Relaxed point defects in Pb3TiO5 (P21)

Each is one defect in a periodic cell, named by the atoms that it adds and removes. Nearby atoms may have rearranged, and its site needn't be the most stable one. Unless it was free, the lattice is the bulk crystal's, which may come from another functional.

One interstitial H atom (HO40Pb24Ti8, charge +1), loosely relaxed in r2SCAN:
73
Lattice="-0.6707 0 11.2791 10.5827 0 5.5965 -0.3353 10.5599 5.6396" pbc="T T T"
Pb 2.73 0.108 2.523
Pb -0.141 2.838 2.827
O 1.509 3.733 4.423
O 2.881 6.392 5.383
Pb 5.004 5.193 5.563
Pb -0.245 10.478 5.748
O 7.365 1.092 5.826
O 1.872 1.084 5.869
Ti 2.213 2.868 5.884
Ti 7.691 2.877 5.863
O 3.992 3.227 6.166
O 3.255 9.012 6.811
O 1.312 3.615 7.297
O 6.786 3.59 7.289
O 0.29 10.028 7.908
Pb 2.607 0.128 8.127
Pb 7.796 0.138 8.137
H -0.116 0.147 8.431
Pb 4.88 8.045 8.398
Pb -0.439 2.828 8.475
Pb 5.013 2.807 8.464
Pb 2.082 5.405 8.717
Pb 7.495 5.385 8.715
O 4.164 4.769 9.027
O 9.614 4.822 8.985
O 8.571 8.842 9.579
O 3.116 8.862 9.576
O 1.181 3.739 10.057
O 6.652 3.719 10.05
O 5.883 8.5 10.706
O 0.432 8.523 10.755
O 2.54 6.375 11.042
O 8.001 6.37 11.048
Ti 2.217 8.148 11.001
Ti 7.655 8.137 11.01
Pb 4.67 5.201 11.219
Pb 10.153 5.202 11.195
Pb -0.595 10.47 11.182
Pb 4.916 10.487 11.258
O 1.542 1.093 11.483
O 7.042 1.086 11.499
Ti 1.882 2.869 11.522
Ti 7.365 2.869 11.518
O 3.661 3.231 11.811
O 9.144 3.239 11.791
O 2.94 9.001 12.464
O 8.364 9.009 12.472
O 0.968 3.595 12.936
O 6.448 3.588 12.93
O 5.375 10.055 13.48
O 0.021 10.024 13.581
Pb 7.47 0.116 13.79
Pb 10.001 8.047 14.021
Pb 4.659 2.788 14.088
Pb 4.602 8.057 14.079
Pb 7.189 5.377 14.337
Pb 1.729 5.392 14.352
O 9.285 4.749 14.624
O 3.811 4.756 14.655
O 2.814 8.887 15.216
O 8.309 8.936 15.243
O 6.303 3.74 15.689
O 0.082 8.508 16.345
O 5.603 8.541 16.334
Ti 1.873 8.162 16.622
Ti 7.38 8.177 16.636
O 7.708 6.407 16.65
Pb 9.824 5.207 16.818
Pb 4.56 10.487 16.94
O 8.798 3.246 17.414
O 8.118 9.033 18.102
O 5.081 10.018 19.122
Pb 9.597 7.942 19.744

One interstitial H atom (HO40Pb24Ti8, charge -1), loosely relaxed in r2SCAN:
73
Lattice="-0.6707 0 11.2791 10.5827 0 5.5965 -0.3353 10.5599 5.6396" pbc="T T T"
Pb 2.648 0.102 2.598
Pb -0.122 2.819 2.85
O 1.501 3.759 4.446
O 0.761 8.516 5.242
O 2.847 6.368 5.536
Pb 4.993 5.249 5.614
O 1.907 1.134 5.859
O 7.446 1.173 5.899
Ti 2.203 2.906 5.916
Ti 7.685 2.944 5.917
O 3.98 3.287 6.207
O 3.243 9.049 6.865
O 6.722 3.623 7.33
O 1.292 3.652 7.332
O 0.223 10.039 7.856
Pb 7.891 0.159 8.095
Pb -0.46 2.825 8.484
Pb 4.945 2.814 8.483
Pb 4.837 8.112 8.513
Pb 7.472 5.414 8.744
Pb 2.026 5.456 8.761
O 9.543 4.746 9.05
O 4.105 4.796 9.081
O 8.246 8.666 9.391
O 3.091 8.948 9.702
O 6.592 3.724 10.079
O 1.167 3.788 10.099
O 0.461 8.257 10.125
O 5.765 8.446 10.815
Ti 7.556 8.113 10.972
Pb -0.548 10.136 10.973
O 7.928 6.34 11.139
Ti 2.087 8.199 11.118
Pb 10.095 5.234 11.212
O 2.522 6.456 11.191
Pb 4.655 5.257 11.259
Pb 4.811 10.468 11.328
O 6.98 1.118 11.524
Ti 7.311 2.891 11.547
O 1.502 1.174 11.562
Ti 1.86 2.942 11.576
O 9.085 3.275 11.846
O 3.637 3.291 11.862
O 8.327 9.111 12.305
O 3.272 9.1 12.408
O 0.751 8.982 12.491
O 6.39 3.617 12.958
O 0.952 3.704 12.974
O 5.471 10.135 13.545
Pb 10.007 7.951 13.709
Pb 1.898 10.463 13.666
Pb 7.523 0.061 13.795
Pb 4.642 8.126 14.029
Pb 4.631 2.818 14.151
Pb 7.162 5.411 14.358
Pb 1.706 5.46 14.421
H -0.635 10.077 14.368
O 3.79 4.803 14.709
O 9.255 4.783 14.665
O 8.254 8.729 15.103
O 2.765 8.765 15.216
O 6.279 3.752 15.71
O 5.588 8.563 16.402
Ti 7.355 8.146 16.59
O 7.619 6.363 16.731
Ti 1.873 8.149 16.699
Pb 9.795 5.293 16.841
Pb -0.902 10.554 16.949
Pb 4.547 10.496 16.982
O 8.786 3.339 17.486
O 8.198 9.079 17.951
O 5.075 10.043 19.151
Pb 9.695 8.145 19.711

One interstitial H atom (HO40Pb24Ti8, atomic moments summing to 0.5 μB), loosely relaxed in r2SCAN:
73
Lattice="-0.6707 0 11.2791 10.5827 0 5.5965 -0.3353 10.5599 5.6396" pbc="T T T"
Pb 2.72 0.125 2.548
Pb -0.121 2.807 2.831
O 1.505 3.759 4.436
O 2.9 6.413 5.377
Pb 5.018 5.2 5.559
Pb -0.217 10.528 5.696
O 1.88 1.079 5.79
O 7.371 1.102 5.835
Ti 2.224 2.856 5.869
Ti 7.707 2.884 5.853
O 4.004 3.232 6.142
O 3.258 9.026 6.826
O 1.335 3.54 7.316
O 6.796 3.604 7.273
O 0.3 10.043 7.885
Pb 7.843 0.115 8.136
Pb 2.58 0.182 8.139
H -0.069 0.052 8.374
Pb 5.014 2.787 8.431
Pb 4.892 8.055 8.413
Pb -0.482 2.833 8.484
Pb 2.049 5.377 8.708
Pb 7.492 5.386 8.707
O 4.137 4.743 9.017
O 9.595 4.775 9.003
O 8.535 8.833 9.593
O 3.135 8.867 9.587
O 6.647 3.718 10.043
O 1.165 3.735 10.075
O 0.449 8.535 10.7
O 5.862 8.491 10.74
O 2.537 6.371 11.027
Ti 7.636 8.124 11.029
Ti 2.223 8.151 11.002
O 7.992 6.354 11.056
Pb 4.674 5.212 11.195
Pb 10.146 5.195 11.202
Pb -0.584 10.487 11.176
Pb 4.897 10.503 11.305
O 1.554 1.113 11.541
O 7.034 1.094 11.511
Ti 1.886 2.89 11.541
Ti 7.359 2.875 11.512
O 3.669 3.249 11.805
O 9.145 3.226 11.764
O 2.93 8.994 12.471
O 8.356 8.978 12.486
O 6.456 3.613 12.924
O 0.983 3.621 12.956
O 0.022 9.918 13.477
O 5.421 10.038 13.495
Pb 7.486 0.112 13.811
Pb 10.036 8.05 14
Pb 4.677 2.79 14.084
Pb 4.581 8.067 14.078
Pb 7.183 5.421 14.349
Pb 1.732 5.416 14.364
O 9.283 4.845 14.641
O 3.808 4.752 14.66
O 2.817 8.93 15.233
O 8.317 8.891 15.247
O 6.302 3.747 15.684
O 5.585 8.544 16.333
O 0.086 8.513 16.358
Ti 1.878 8.184 16.63
Ti 7.359 8.164 16.639
O 7.668 6.387 16.685
Pb 9.812 5.239 16.821
Pb 4.56 10.491 16.957
O 8.812 3.257 17.399
O 8.059 8.99 18.121
O 5.083 10.021 19.13
Pb 9.561 7.916 19.752

One interstitial S atom (O40Pb24STi8, charge -2), loosely relaxed in r2SCAN:
73
Lattice="-0.6707 0 11.2791 10.5827 0 5.5965 -0.3353 10.5599 5.6396" pbc="T T T"
Pb 2.795 0.1 2.543
Pb -0.118 2.811 2.832
O 1.489 3.78 4.408
O 2.876 6.356 5.43
O 7.412 1.128 5.603
Pb -0.241 10.371 5.694
O 1.849 1.18 5.886
Ti 7.657 2.894 5.857
Ti 2.204 2.953 5.88
O 3.982 3.329 6.081
O 3.158 9.061 6.754
O 6.734 3.544 7.304
O 1.325 3.71 7.304
O 0.387 10.063 7.916
Pb 2.398 0.136 8.189
Pb 4.937 7.915 8.173
Pb -0.41 2.842 8.484
Pb 4.843 3.03 8.489
Pb -0.44 8.069 8.467
S 5.427 0.247 8.577
Pb 7.486 5.409 8.709
Pb 2.023 5.522 8.816
O 9.58 4.767 9.018
O 4.182 5.189 9.102
O 3.074 8.657 9.492
O 8.502 8.86 9.606
O 1.23 3.74 10.058
O 6.582 3.791 10.067
O 5.865 8.045 10.215
O 0.445 8.613 10.856
Ti 2.211 8.176 11.028
Pb 5.058 10.158 11.044
O 7.973 6.295 11.09
Ti 7.594 8.073 11.06
Pb 10.127 5.275 11.185
O 2.428 6.384 11.22
Pb 4.679 5.469 11.284
Pb 4.881 0.034 11.411
Pb -0.6 10.548 11.376
O 1.692 1.176 11.586
Ti 1.945 2.946 11.56
Ti 7.321 2.995 11.554
O 6.947 1.244 11.653
O 9.119 3.313 11.808
O 3.708 3.376 11.831
O 8.94 8.806 12.27
O 6.449 8.988 12.426
O 3.055 9.094 12.379
O 0.969 3.663 12.949
O 6.449 3.784 12.965
O -0.081 10.043 13.522
Pb 7.673 10.517 13.528
Pb 7.472 0.152 13.936
Pb 4.676 2.888 14.057
Pb 4.677 8.222 14.094
Pb 1.699 5.471 14.344
Pb 7.215 5.497 14.389
O 3.794 4.846 14.628
O 9.28 4.794 14.69
O 2.668 8.804 15.134
O 8.231 8.81 15.161
O 6.31 3.832 15.705
O 0.073 8.45 16.288
O 5.551 8.53 16.512
Ti 1.847 8.137 16.6
Ti 7.34 8.202 16.653
Pb 4.339 5.277 16.812
O 7.69 6.424 16.797
Pb 9.783 5.248 16.886
O 8.76 3.292 17.459
O 8.03 9.121 18.081
O 5.069 10.048 19.322
Pb 9.6 8.096 19.66

One interstitial S atom (O40Pb24STi8), loosely relaxed in r2SCAN:
73
Lattice="-0.6707 0 11.2791 10.5827 0 5.5965 -0.3353 10.5599 5.6396" pbc="T T T"
Pb 2.695 0.02 2.583
Pb -0.112 2.719 2.848
O 1.556 3.656 4.405
O 2.799 6.348 5.401
O 7.28 1.132 5.6
Pb 5 5.228 5.565
Pb -0.194 0 5.712
Pb -0.233 10.453 5.692
O 2.063 1.026 5.806
Ti 7.664 2.886 5.833
Ti 2.293 2.809 5.864
O 4.061 3.209 6.147
O 3.253 8.965 6.828
O 1.351 3.471 7.294
O 6.796 3.434 7.351
O 0.292 9.963 7.856
Pb 7.794 0.239 8.008
Pb 2.446 0.062 8.174
Pb -0.444 2.655 8.445
Pb 4.948 2.723 8.439
Pb 4.907 8.013 8.392
Pb 2.024 5.329 8.682
Pb 7.469 5.249 8.891
O 4.101 4.712 9.043
O 9.558 4.61 9.127
O 3.092 8.747 9.578
O 8.531 8.859 9.556
O 6.544 3.611 10.129
O 1.183 3.653 10.062
O 5.871 8.447 10.697
O 0.415 8.534 10.758
Ti 2.174 8.082 11.017
Ti 7.649 8.115 10.986
O 2.444 6.286 11.05
O 8.031 6.34 11.086
Pb -0.628 5.005 11.185
Pb 10.149 5.106 11.246
Pb 4.587 5.153 11.231
Pb 4.83 10.444 11.216
Pb 4.773 0.031 11.386
O 1.549 1.037 11.526
O 6.97 0.987 11.469
Ti 7.313 2.741 11.546
Ti 1.873 2.809 11.549
O 9.093 3.142 11.836
O 3.638 3.174 11.869
O 2.944 8.922 12.461
O 8.292 9.008 12.454
O 0.914 3.597 12.899
O 6.407 3.398 12.988
O 5.381 10.106 13.412
O 0.027 10.038 13.52
Pb 7.42 0.182 13.939
Pb 4.626 8.108 14.049
Pb 7.248 5.284 14.092
Pb 9.907 8.102 14.135
Pb 4.607 2.807 14.216
Pb 1.678 5.403 14.392
O 9.273 4.602 14.601
O 3.782 4.81 14.638
O 2.819 8.823 15.231
O 8.306 9.265 15.25
O 6.279 3.873 15.715
O 7.866 6.759 16.054
O 0.091 8.512 16.334
O 5.579 8.776 16.275
Ti 1.856 8.131 16.633
Ti 7.332 8.542 16.632
O 8.801 3.114 17.389
S 7.337 6.313 17.622
O 8.135 9.31 18.092
O 5.027 10.033 19.185
Pb 9.637 8.079 19.613

One interstitial S atom (O40Pb24STi8, charge +2), loosely relaxed in r2SCAN:
73
Lattice="-0.6707 0 11.2791 10.5827 0 5.5965 -0.3353 10.5599 5.6396" pbc="T T T"
Pb 0.118 0.011 0.135
Pb 2.83 0.087 2.549
O 1.512 3.514 4.347
O 7.637 1.113 4.966
O 0.697 8.565 5.205
O 2.458 6.26 5.404
Pb 4.692 5.392 5.485
Pb -0.288 5.145 5.721
Ti 2.279 2.729 5.847
O 2.066 0.938 5.892
S 8.243 1.962 6.086
O 3.998 3.29 6.104
O 3.204 8.823 6.941
O 1.33 3.45 7.242
O 6.635 4.4 7.249
O 0.351 10.156 7.975
Pb 5.282 2.855 8.225
Pb 2.461 0.021 8.309
Pb -0.396 8.119 8.375
Pb 2.164 5.244 8.512
Pb 4.937 8.016 8.474
Pb 10.398 2.771 8.622
O 4.121 4.503 9.094
O 9.66 4.815 9.078
Pb 7.586 5.591 9.052
O 8.545 8.744 9.637
O 3.239 8.873 9.729
O 1.202 3.682 10.022
O 6.79 3.678 9.993
O 0.489 8.429 10.754
O 5.931 8.403 10.901
Pb -0.252 5.312 10.981
O 2.444 6.273 11.029
Ti 2.256 8.082 11.052
Pb 4.574 5.126 11.214
Ti 7.725 8.171 11.166
O 6.991 1.051 11.43
Pb 4.779 10.27 11.435
Pb -0.465 10.407 11.428
O 1.638 1.03 11.515
Ti 1.85 2.813 11.537
Ti 7.399 2.813 11.485
O 8.113 6.399 11.52
O 9.189 3.125 11.738
O 3.574 3.237 11.964
O 3.017 8.902 12.53
O 8.432 9.171 12.53
O 0.708 3.564 12.783
O 6.53 3.65 12.894
O 5.455 9.91 13.644
O 0.046 9.988 13.582
Pb 7.407 5.577 13.801
Pb 7.556 0.026 13.873
Pb 10.049 2.767 14.033
Pb 4.713 2.891 14.183
Pb 4.573 7.938 14.163
Pb -0.844 8.023 14.203
Pb 7.496 10.481 14.219
Pb 1.542 5.341 14.273
O 9.453 4.885 14.414
O 3.611 4.796 14.605
O 8.281 8.562 15.253
O 2.749 8.69 15.306
O 6.066 4.252 15.618
O 5.694 8.379 16.493
Ti 7.433 7.938 16.748
Ti 1.761 8.079 16.724
O 8.607 3.157 16.816
O 7.796 6.09 16.999
Pb 4.628 10.385 17.017
Ti 7.045 4.343 17.065
O 8.162 8.87 18.098
O 5.111 9.974 19.206

One interstitial S atom (O40Pb24STi8, charge +4), loosely relaxed in r2SCAN:
73
Lattice="-0.6707 0 11.2791 10.5827 0 5.5965 -0.3353 10.5599 5.6396" pbc="T T T"
Pb -0.068 2.768 2.869
O 1.576 3.786 4.388
O 2.942 6.402 5.444
Pb -0.313 5.288 5.518
O 7.412 1.02 5.593
O 1.778 1.136 5.788
Ti 2.268 2.921 5.835
Ti 7.691 2.853 5.913
Pb -0.098 10.46 5.9
O 4.049 3.171 6.114
O 1.433 3.726 7.257
O 6.804 3.426 7.381
Pb 2.216 0.195 7.918
O 0.395 9.892 7.967
Pb 7.809 0.003 8.173
Pb -0.284 2.861 8.433
Pb 4.861 3.028 8.42
Pb 2.454 10.496 8.418
Pb 4.917 7.714 8.537
Pb 7.603 5.335 8.674
Pb 2.033 5.468 8.763
O 9.692 4.753 8.955
O 4.286 5.239 8.977
O 3.038 8.497 9.483
O 8.576 9.063 9.588
O 1.336 3.697 10.028
O 6.679 3.722 10.142
O 5.852 8.406 10.638
O 0.358 8.405 10.684
Pb 3.856 0.213 10.853
O 8.125 6.455 10.887
Ti 2.116 8.012 11.019
Ti 7.673 8.176 10.957
Pb -0.582 10.47 11.156
Pb 4.695 5.241 11.324
O 2.493 6.275 11.306
Pb 4.829 10.395 11.318
O 1.757 1.048 11.454
Ti 1.969 2.894 11.531
Ti 7.432 2.93 11.565
O 7.352 0.958 11.7
O 3.749 3.193 11.751
O 9.149 3.383 11.789
O 2.807 9.106 12.32
O 8.397 9 12.432
O 1.043 3.563 12.942
O 6.51 3.498 12.995
O -0.195 10.031 13.362
O 5.397 9.964 13.439
O 5.971 0.017 13.503
Pb 4.464 7.949 13.895
Pb 9.959 7.925 14.054
Pb 4.622 2.832 14.201
Pb 7.271 5.303 14.337
Pb 1.749 5.424 14.267
O 3.873 4.864 14.602
O 9.371 4.75 14.696
Pb 7.856 0.677 14.879
O 8.097 8.71 15.179
O 2.779 8.94 15.214
O 6.347 3.72 15.731
O 5.443 7.72 16.008
O 0.132 8.508 16.356
Ti 7.143 7.853 16.477
Ti 1.928 8.141 16.65
Pb 4.404 5.306 16.8
Pb 9.854 5.153 16.914
O 7.761 6.24 16.865
O 8.79 3.159 17.442
S 6.173 10.284 17.766
O 2.729 9.16 18.003
O 7.253 9.197 17.95
Pb 9.703 8.116 19.831

One interstitial S atom (O40Pb24STi8, charge -1, atomic moments summing to 0.8 μB), loosely relaxed in r2SCAN:
73
Lattice="-0.6707 0 11.2791 10.5827 0 5.5965 -0.3353 10.5599 5.6396" pbc="T T T"
Pb 2.781 0.128 2.537
Pb -0.104 2.815 2.843
O 1.521 3.759 4.431
O 2.891 6.355 5.451
O 7.459 1.124 5.619
Pb -0.219 10.39 5.666
Ti 7.696 2.893 5.84
O 1.86 1.168 5.908
Ti 2.211 2.933 5.914
O 3.996 3.322 6.196
O 3.167 9.067 6.764
O 6.776 3.565 7.295
O 1.288 3.681 7.313
O 0.373 10.092 7.905
Pb 2.345 0.126 8.203
Pb 4.906 7.942 8.207
Pb 4.962 3.007 8.444
S 5.396 0.398 8.467
Pb -0.462 2.835 8.498
Pb -0.412 8.084 8.453
Pb 7.526 5.44 8.726
Pb 2.004 5.463 8.778
O 9.6 4.778 9.039
O 4.17 5 9.042
O 3.088 8.708 9.506
O 8.474 8.839 9.615
O 6.593 3.783 10.047
O 1.206 3.739 10.061
O 5.846 8.11 10.258
O 0.46 8.592 10.843
Ti 2.227 8.168 11.023
O 7.961 6.33 11.111
Ti 7.568 8.101 11.09
Pb 5.023 10.192 11.067
Pb 10.122 5.271 11.215
O 2.476 6.373 11.166
Pb 4.685 5.385 11.27
Pb 4.866 0.033 11.402
Pb -0.61 10.521 11.369
O 1.675 1.171 11.576
O 6.936 1.237 11.648
Ti 1.934 2.942 11.558
Ti 7.315 2.983 11.552
O 3.706 3.35 11.825
O 9.105 3.308 11.819
O 8.9 8.868 12.286
O 3.055 9.081 12.395
O 6.381 9.026 12.519
O 6.427 3.795 12.94
O 0.983 3.66 12.961
O -0.114 10.025 13.527
Pb 7.734 10.538 13.521
Pb 7.465 0.128 13.933
Pb 4.692 2.886 14.075
Pb 4.623 8.166 14.08
Pb 1.696 5.455 14.371
Pb 7.214 5.505 14.384
O 3.806 4.851 14.648
O 9.282 4.82 14.673
O 2.672 8.805 15.147
O 8.283 8.831 15.168
O 6.329 3.819 15.692
O 0.072 8.437 16.311
O 5.557 8.576 16.393
Ti 1.849 8.134 16.615
Ti 7.342 8.214 16.622
Pb 4.346 5.281 16.833
O 7.674 6.435 16.764
Pb 9.787 5.267 16.872
O 8.79 3.297 17.44
O 8.012 9.105 18.074
O 5.056 10.027 19.271
Pb 9.578 8.079 19.674

One interstitial S atom (O40Pb24STi8, charge +1, atomic moments summing to 0.8 μB), loosely relaxed in r2SCAN:
73
Lattice="-0.6707 0 11.2791 10.5827 0 5.5965 -0.3353 10.5599 5.6396" pbc="T T T"
Pb 2.696 0.026 2.604
Pb -0.135 2.724 2.853
O 1.544 3.683 4.409
O 2.905 6.343 5.397
Pb 4.992 5.19 5.512
O 7.284 1.127 5.585
Pb -0.218 10.425 5.683
O 2.047 1.05 5.806
Ti 7.664 2.881 5.824
Ti 2.288 2.83 5.858
O 4.067 3.237 6.125
O 3.264 8.994 6.818
O 1.366 3.487 7.3
O 6.797 3.458 7.331
O 0.302 9.941 7.846
Pb 7.8 0.246 7.968
Pb 2.445 0.072 8.168
Pb -0.428 2.642 8.428
Pb 4.963 2.718 8.436
Pb 4.909 8.024 8.399
Pb 2.047 5.34 8.68
Pb 7.454 5.227 8.95
O 9.561 4.647 9.11
O 4.109 4.696 9.064
O 3.084 8.73 9.573
O 8.544 8.802 9.57
O 6.564 3.54 10.123
O 1.164 3.678 10.081
O 5.875 8.444 10.694
O 0.414 8.526 10.758
Ti 2.174 8.075 11.021
Ti 7.644 8.085 11.001
Pb -0.591 4.965 11.148
O 2.446 6.277 11.071
O 8.002 6.298 11.133
Pb 10.157 5.121 11.25
Pb 4.583 5.16 11.241
Pb 4.826 10.45 11.183
Pb 4.74 0.079 11.422
Pb -0.512 10.556 11.362
O 7.019 0.936 11.495
O 1.539 1.056 11.545
Ti 7.352 2.697 11.543
Ti 1.868 2.822 11.566
O 9.125 3.131 11.808
O 3.633 3.182 11.905
O 2.936 8.931 12.459
O 8.299 8.995 12.451
O 0.895 3.621 12.902
O 6.453 3.379 12.988
O 5.384 10.12 13.378
O 0.02 10.033 13.542
Pb 7.444 0.158 13.977
Pb 4.623 8.13 14.024
Pb 7.25 5.262 14.056
Pb 9.918 8.092 14.127
Pb 4.623 2.771 14.187
Pb 1.681 5.409 14.38
O 9.275 4.595 14.582
O 3.787 4.79 14.634
O 2.827 8.85 15.228
O 8.304 9.266 15.238
O 6.289 3.881 15.711
O 7.766 6.786 16.168
O 5.538 8.859 16.246
O 0.127 8.476 16.319
Ti 1.9 8.134 16.629
Ti 7.285 8.655 16.612
O 8.799 3.129 17.393
S 7.053 6.349 17.573
O 8.121 9.249 18.112
O 5.034 10.046 19.21
Pb 9.676 8.086 19.647

One interstitial S atom (O40Pb24STi8, charge +3, atomic moments summing to 0.7 μB), loosely relaxed in r2SCAN:
73
Lattice="-0.6707 0 11.2791 10.5827 0 5.5965 -0.3353 10.5599 5.6396" pbc="T T T"
Pb 2.802 0.095 2.576
Pb -0.114 2.745 2.92
O 1.579 3.433 4.297
O 7.166 1.201 4.917
O 0.771 8.447 5.192
Pb 4.901 5.327 5.568
O 2.659 6.237 5.57
Pb -0.16 10.423 5.772
O 2.086 0.928 5.942
Ti 2.287 2.724 5.861
S 8.133 1.446 6.031
O 4.018 3.263 6.105
O 7.073 3.985 6.941
O 3.277 8.947 6.898
O 1.281 3.463 7.215
O 0.359 10.017 7.981
Pb 5.415 2.761 8.092
Pb 2.261 5.249 8.361
Pb -0.439 8.027 8.42
Pb 4.999 8.079 8.496
Pb -0.489 2.783 8.646
Pb 7.617 5.478 8.699
O 4.226 4.465 8.926
O 9.663 4.705 9.101
O 3.232 8.914 9.707
O 8.595 8.954 9.673
O 6.861 3.642 9.892
O 1.189 3.821 9.995
O 0.483 8.467 10.791
O 5.921 8.467 10.816
O 2.407 6.305 10.974
Ti 2.259 8.113 11.033
Pb 4.6 5.14 11.075
Ti 7.714 8.2 11.092
Pb 10.208 5.286 11.215
Pb -0.006 5.557 11.209
O 8.13 6.43 11.172
O 1.542 1.134 11.527
O 7.06 1.148 11.497
Ti 1.792 2.909 11.508
Ti 7.31 2.927 11.494
Pb 4.695 10.287 11.451
Pb -0.43 10.439 11.464
O 3.492 3.331 11.951
O 8.88 3.653 12.264
O 3.014 8.849 12.547
O 8.408 9.029 12.585
O 6.161 3.737 12.687
O 0.642 3.75 12.719
Pb 7.503 5.401 13.609
O 5.455 9.896 13.647
O 0.051 10.001 13.616
Pb 7.536 0.159 13.812
Pb 2.157 10.536 13.965
Pb 4.564 2.961 14.14
Pb 4.637 7.89 14.155
Pb 7.483 10.375 14.301
Pb 1.565 5.406 14.501
O 3.639 4.9 14.686
O 8.96 4.571 15.322
O 8.266 8.432 15.3
O 2.813 8.616 15.3
O 6.181 4.418 15.447
O 5.671 8.404 16.503
Ti 7.431 4.411 16.69
Ti 7.402 7.965 16.83
Ti 1.863 8.051 16.753
O 8.394 2.626 16.991
Pb 4.609 10.398 17
O 7.763 6.176 17.261
O 8.122 9.011 18.112
O 5.127 10.045 19.173
Pb 9.674 8.074 19.787

One interstitial C atom (CO40Pb24Ti8, charge +2), loosely relaxed in r2SCAN:
73
Lattice="-0.6707 0 11.2791 10.5827 0 5.5965 -0.3353 10.5599 5.6396" pbc="T T T"
Pb 2.788 0.121 2.628
O 1.539 3.723 4.358
O 2.884 6.432 5.398
Pb 5.04 5.121 5.551
O 1.826 1.022 5.806
O 7.391 1.064 5.783
Ti 2.219 2.817 5.814
Ti 7.713 2.855 5.805
Pb 10.488 0.454 5.977
O 4 3.158 6.081
O 3.212 8.99 6.893
O 1.347 3.584 7.219
O 6.833 3.544 7.252
Pb 7.851 0.018 8.044
Pb -0.47 2.791 8.283
Pb -0.486 8.032 8.281
O 0.26 10.161 8.274
Pb 5.017 2.697 8.402
Pb 4.925 8.026 8.448
Pb 10.402 3.018 8.467
Pb 2.113 5.343 8.635
Pb 7.341 5.351 8.674
O 9.592 5.052 8.907
O 4.169 4.662 8.98
O 8.347 8.299 9.226
O 3.145 8.837 9.653
O 6.62 3.586 10.004
O 1.172 3.663 10.006
Pb -0.477 10.519 10.698
O 0.433 8.452 10.777
O 5.915 8.451 10.75
Ti 7.687 8.012 10.918
O 2.507 6.276 11.001
Ti 2.21 8.059 11.026
Pb -0.624 5.09 11.056
Pb 4.656 5.181 11.166
Pb 10.09 5.298 11.184
Pb 4.92 10.432 11.239
O 7.911 6.255 11.263
Ti 1.87 2.909 11.539
Ti 7.388 2.884 11.493
O 7.058 1.122 11.642
O 9.183 3.286 11.613
O 1.476 1.143 11.658
O 3.646 3.241 11.847
O 8.543 9.009 12.241
O 2.937 8.825 12.539
O 0.892 3.742 12.858
O 6.489 3.691 12.897
O 5.443 9.993 13.431
Pb 2.255 10.55 13.773
Pb 7.543 0.019 13.867
Pb 4.701 2.801 14.055
Pb 4.727 8 14.063
Pb 7.197 5.391 14.2
Pb 1.774 5.444 14.34
O 9.296 4.811 14.457
O 3.831 4.758 14.645
O -0.686 10.486 14.845
C 0.269 9.686 14.932
O 8.287 8.623 15.057
O 3.091 8.884 15.344
O 6.327 3.778 15.674
O 0.324 8.933 16.017
O 5.703 8.557 16.385
Ti 2.045 8.199 16.635
Ti 7.468 8.234 16.656
Pb 4.662 10.516 16.993
O 8.851 3.146 17.26
O 7.892 6.609 17.383
O 8.288 9.326 17.889
Pb 9.289 7.539 19.101
O 5.084 9.982 19.15

One interstitial C atom (CO40Pb24Ti8, charge +4), loosely relaxed in r2SCAN:
73
Lattice="-0.6707 0 11.2791 10.5827 0 5.5965 -0.3353 10.5599 5.6396" pbc="T T T"
Pb 2.582 0.166 2.452
Pb 0.035 2.866 2.939
O 2.022 3.568 4.222
O 0.789 8.203 4.968
O 3.108 6.418 5.464
Pb -0.324 10.375 5.568
O 1.981 1.055 5.7
Ti 2.43 2.752 5.779
O 8.634 1.373 5.898
Pb -0.317 5.519 5.864
O 4.388 2.905 6.147
C 5.663 2.977 6.078
O 6.41 3.013 7.121
O 1.502 3.508 7.135
O 0.191 9.996 7.789
Pb 2.372 0.082 8.104
Pb 7.841 0.228 8.076
Pb 4.889 8.019 8.39
Pb -0.273 2.58 8.462
Pb 2.173 5.413 8.539
Pb 7.818 5.253 8.797
O 4.224 4.768 9.076
Pb 4.942 2.696 9.165
O 9.864 4.748 9.483
O 8.533 8.619 9.505
O 3.071 8.881 9.477
O 0.997 3.89 9.883
O 6.871 3.558 10.057
O 5.806 8.359 10.64
O 0.345 8.489 10.649
O 2.474 6.403 10.942
Ti 2.131 8.176 10.883
Ti 7.62 8.063 10.97
Pb 4.692 10.31 11.12
Pb 4.567 5.459 11.239
O 8.032 6.301 11.217
Ti 1.735 3.091 11.409
O 1.368 1.356 11.46
O 3.554 3.399 11.641
O 7.446 1.208 11.713
Ti 7.453 2.96 11.714
O 2.982 9.065 12.286
O 8.29 9.06 12.346
O 8.976 3.779 12.504
O 0.796 3.918 12.763
O 6.256 3.555 12.998
O 5.392 10.191 13.296
O -0.045 9.983 13.465
Pb 7.496 0.036 13.839
Pb 4.643 8.179 13.842
Pb 4.289 2.933 13.9
Pb 7.531 5.219 13.93
Pb 9.902 8.096 14.013
Pb 1.802 5.517 14.424
O 4.017 5.083 14.523
O 2.795 8.83 15.081
O 8.124 8.96 15.146
O 8.525 3.734 15.476
O 5.625 3.05 16.204
O 5.409 8.273 16.399
O 7.609 6.387 16.468
Ti 1.901 8.153 16.538
Pb 4.633 5.892 16.609
Ti 7.283 8.14 16.551
Ti 7.575 3.038 16.937
Pb 9.786 5.347 16.908
Pb 9.853 10.421 16.902
Pb 4.434 10.322 16.988
O 2.576 9.187 17.923
O 8.037 8.981 18.005
O 8.41 3.993 18.261
O 5.066 9.987 19.109
Pb 9.686 7.997 19.578
